Relaxed point defects in YAsZnS (P3m1)

Each is one defect in a periodic cell, named by the atoms that it adds and removes. Nearby atoms may have rearranged, and its site needn't be the most stable one. Unless it was free, the lattice is the bulk crystal's, which may come from another functional.

One interstitial H atom (As12HS12Y12Zn12, charge +1), loosely relaxed in r2SCAN:
49
Lattice="8.1143 0 -6.3696 -4.0571 7.0272 -6.3696 4.0571 7.0272 6.3696" pbc="T T T"
S 4.02 4.723 -7.815
S 2.017 8.232 -7.813
S 6.071 8.21 -7.809
Y 5.987 3.586 -6.429
Y -0.007 7.045 -6.42
Y 4.031 7.058 -6.402
Y 6.081 10.541 -6.406
H 8.124 2.357 -5.926
As 4.029 2.378 -4.635
As -2.02 5.852 -4.633
As 2.012 5.879 -4.625
As 6.069 5.891 -4.643
As 0.02 9.403 -4.646
As 4.06 9.396 -4.638
As 8.12 9.383 -4.633
As 6.083 12.886 -4.646
As 8.114 2.357 -4.353
Zn 5.966 1.131 -3.768
Zn 4.047 4.721 -3.777
Zn 8.118 4.826 -3.772
Zn -1.901 8.151 -3.762
Zn 2.047 8.223 -3.778
Zn 6.091 8.236 -3.776
Zn 4.05 11.734 -3.775
Zn 8.118 11.723 -3.787
Zn 0.01 4.689 -3.74
S 1.994 1.216 -1.397
S -0.007 4.672 -1.39
S 4.082 4.729 -1.439
S 8.121 4.709 -1.447
S 2.024 8.212 -1.444
S 6.087 8.233 -1.442
S 10.169 8.24 -1.398
S -0.003 11.7 -1.444
S 4.038 11.738 -1.441
Y 2.117 3.589 -0.058
Y 0 13.969 -0.062
Y 6.105 3.547 -0.035
Y 0 7.048 -0.047
Y 4.07 7.074 -0.043
Y 8.11 7.055 -0.05
Y 2.035 10.535 -0.044
Y 6.049 10.568 -0.043
As 2.045 5.894 1.735
As 6.091 5.894 1.738
As 4.053 9.391 1.748
Zn 4.077 4.72 2.585
Zn 2.033 8.233 2.618
Zn 6.071 8.227 2.622

One interstitial H atom (As12HS12Y12Zn12, atomic moments summing to 0.6 μB), loosely relaxed in r2SCAN:
49
Lattice="8.1143 0 -6.3696 -4.0571 7.0272 -6.3696 4.0571 7.0272 6.3696" pbc="T T T"
S 4.097 4.679 -7.775
S 2.019 8.207 -7.772
S 6.093 8.228 -7.774
Y 6.171 3.492 -6.418
Y 0.002 7.027 -6.381
Y 4.067 7.037 -6.396
Y 6.083 10.577 -6.398
H 8.105 2.377 -6.322
As 4.061 2.378 -4.644
As -2.04 5.869 -4.632
As 2.042 5.877 -4.628
As 6.072 5.876 -4.626
As -0.003 9.4 -4.632
As 4.059 9.397 -4.633
As 8.113 9.408 -4.632
As 6.092 12.907 -4.629
As 8.12 2.362 -4.294
Zn 0.01 4.713 -3.792
Zn 2.038 8.228 -3.776
Zn 6.09 8.231 -3.773
Zn 4.057 11.741 -3.772
Zn 5.999 1.151 -3.738
Zn 4.058 4.706 -3.744
Zn 8.111 4.811 -3.745
Zn -1.929 8.159 -3.738
Zn 8.115 11.739 -3.742
S 2.098 1.156 -1.455
S -0.002 4.788 -1.455
S 10.062 8.178 -1.454
S 4.006 4.677 -1.407
S 8.105 4.712 -1.413
S 2.021 8.232 -1.432
S 6.075 8.218 -1.433
S 4.064 11.73 -1.433
S -0.013 11.777 -1.409
Y 1.94 3.485 -0.054
Y 0.004 0.113 -0.049
Y 6.074 3.539 -0.029
Y 4.051 7.038 -0.042
Y 8.086 7.036 -0.01
Y -0.001 7.061 -0.012
Y 2.026 10.58 -0.043
Y 6.088 10.559 -0.044
As 2.032 5.873 1.731
As 6.068 5.871 1.749
As 4.059 9.394 1.737
Zn 4.047 4.708 2.626
Zn 2.033 8.225 2.576
Zn 6.091 8.222 2.575

One interstitial H atom (As24HS24Y24Zn24, charge -1), loosely relaxed in r2SCAN:
97
Lattice="-12.1714 -7.0272 0 0 -14.0543 0 -8.1143 0 12.7391" pbc="T T T"
As -12.191 -18.711 1.68
As -10.155 -15.21 1.691
As -6.069 -15.204 1.682
As -12.174 -11.7 1.709
As -8.113 -11.697 1.704
As -4.06 -11.698 1.686
As -10.143 -8.192 1.69
As -6.091 -8.207 1.682
As -2.033 -8.19 1.705
As -8.116 -4.672 1.718
As -4.055 -4.664 1.692
As -2.036 -1.154 1.705
Zn -8.112 -16.366 2.512
Zn -6.076 -5.858 2.512
Zn -10.168 -5.842 2.516
Zn -12.182 -16.379 2.591
Zn -10.14 -12.871 2.581
Zn -6.087 -12.863 2.571
Zn -2.04 -12.867 2.571
Zn -8.12 -9.361 2.587
Zn -4.059 -9.361 2.575
Zn -12.177 -9.349 2.571
Zn -2.039 -5.845 2.574
Zn -4.058 -2.323 2.592
S -8.106 -16.157 4.821
S -10.345 -5.974 4.821
S -5.883 -5.978 4.819
S -14.233 -19.927 4.905
S -12.113 -16.429 4.907
S -14.165 -12.903 4.907
S -10.135 -12.843 4.911
S -6.085 -12.843 4.906
S -12.204 -9.385 4.905
S -4.021 -9.388 4.907
S -8.111 -9.308 4.904
S -4.109 -2.372 4.908
H -8.114 -4.678 5.539
Y -8.115 -6.807 6.144
Y -9.95 -3.619 6.142
Y -6.276 -3.622 6.14
Y -14.164 -17.583 6.296
Y -12.134 -14.072 6.296
Y -4.099 -14.07 6.297
Y -14.241 -10.555 6.296
Y -10.144 -10.487 6.298
Y -6.089 -10.49 6.299
Y -16.175 -14.081 6.351
Y -8.115 -13.987 6.357
Y -12.233 -7.051 6.351
As -16.268 -11.696 8.046
As -10.13 -8.154 8.045
As -6.105 -8.159 8.05
As -12.14 -4.667 8.048
As -16.228 -18.726 8.062
As -14.17 -15.23 8.083
As -10.132 -15.243 8.051
As -12.175 -11.699 8.059
As -8.116 -11.66 8.084
As -14.239 -8.203 8.085
As -6.103 -1.186 8.054
As -8.118 -4.669 8.256
Zn -16.243 -16.376 8.914
Zn -12.145 -16.402 8.918
Zn -14.223 -12.857 8.906
Zn -10.149 -12.884 8.906
Zn -6.084 -12.885 8.913
Zn -16.27 -9.377 8.92
Zn -12.164 -9.346 8.905
Zn -8.123 -9.312 8.915
Zn -6.073 -5.852 8.949
Zn -14.183 -5.833 8.913
Zn -10.164 -5.846 8.95
Zn -8.118 -2.307 8.951
S -18.255 -19.907 11.265
S -16.225 -16.392 11.265
S -12.161 -16.4 11.266
S -18.242 -12.889 11.297
S -14.201 -12.886 11.253
S -10.135 -12.881 11.254
S -16.234 -9.375 11.269
S -12.17 -9.363 11.253
S -8.113 -9.357 11.265
S -14.195 -5.854 11.265
S -10.154 -5.86 11.298
S -8.111 -2.326 11.302
Y -12.168 -14.046 12.65
Y -18.266 -17.553 12.659
Y -14.194 -17.559 12.661
Y -16.227 -14.047 12.677
Y -8.12 -14.043 12.676
Y -18.262 -10.538 12.676
Y -14.203 -10.541 12.651
Y -10.151 -10.528 12.651
Y -16.233 -7.029 12.66
Y -12.176 -7.026 12.678
Y -8.12 -7.018 12.675
Y -10.141 -3.506 12.676
